Relaxed structures: I4/mmm In(110) on P4/mmm NbRu(101)

4 cells of In(110) on 3 of NbRu(101), with [001] along [10-1]; the film is strained by −2.5% and −3.4% in the plane and +6.5% along its normal. The learned potential PET-MAD placed the film on the substrate, for up to three pairs of terminations. DFT then relaxed up to 6 Å on each side of the interface, with the rest of the substrate held and the rest of the film rigid, and the same atoms of each slab alone.

The interface (In20Nb18Ru18), relaxed in r2SCAN+rVV10:
56
Lattice="0 4.559 0 -9.1159 0 0 0 0 38.4" pbc="T T F"
Nb -6.076 3.106 7.376
Nb -3.038 3.106 7.376
Nb 0.001 3.106 7.376
Ru -7.59 0.832 7.609
Ru -4.551 0.832 7.609
Ru -1.513 0.832 7.609
Ru -7.598 3.11 9.592
Ru -4.559 3.11 9.592
Ru -1.52 3.11 9.592
Nb -9.114 0.823 9.68
Nb -6.075 0.823 9.68
Nb -3.036 0.823 9.68
Ru -7.597 0.763 11.925
Ru -4.558 0.763 11.925
Ru -1.519 0.763 11.925
Nb -6.077 3.042 11.925
Nb -3.039 3.042 11.925
Nb 0 3.042 11.925
Ru -4.559 3.037 14.015
Ru -1.506 3.038 14.015
Ru -7.592 3.054 14.016
Nb -6.074 0.714 14.323
Nb -3.039 0.686 14.278
Nb -0.002 0.716 14.327
Nb -3.019 2.449 16.295
Nb -9.079 2.498 16.333
Nb -6.079 2.497 16.33
Ru -7.586 0.149 16.633
Ru -4.52 0.124 16.595
Ru -1.529 0.126 16.601
Ru -4.526 2.403 18.567
Ru -1.522 2.408 18.572
Nb -6.043 0.249 18.695
Nb -0.007 0.253 18.712
Ru -7.58 2.456 18.669
Nb -3.024 0.07 18.756
In -3.011 1.888 20.964
In -0.288 3.008 20.98
In -5.695 3.071 20.986
In -7.542 0.778 21.262
In -3.333 4.201 23.053
In -5.538 1.749 23.707
In -1.264 1.84 23.67
In -8.026 3.974 23.815
In -7.959 1.787 26.062
In -3.401 1.787 26.062
In -5.68 4.067 26.062
In -1.122 4.067 26.062
In -5.681 1.781 28.506
In -1.123 1.781 28.506
In -7.96 4.061 28.506
In -3.402 4.061 28.506
In -7.96 1.785 30.955
In -3.402 1.785 30.955
In -5.681 4.064 30.955
In -1.123 4.064 30.955

The strained slab of I4/mmm In(110) alone (In20), relaxed in r2SCAN+rVV10:
20
Lattice="0 4.559 0 -9.1159 0 0 0 0 23.04" pbc="T T F"
In -7.878 1.816 6.629
In -3.32 1.816 6.629
In -5.599 4.095 6.629
In -1.041 4.095 6.629
In -5.598 1.814 9.077
In -1.04 1.814 9.077
In -7.878 4.094 9.077
In -3.319 4.094 9.077
In -7.876 1.816 11.518
In -3.318 1.816 11.518
In -5.597 4.095 11.518
In -1.039 4.095 11.518
In -5.598 1.81 13.963
In -1.04 1.81 13.963
In -7.877 4.09 13.963
In -3.318 4.09 13.963
In -7.877 1.814 16.411
In -3.319 1.814 16.411
In -5.598 4.093 16.411
In -1.04 4.093 16.411
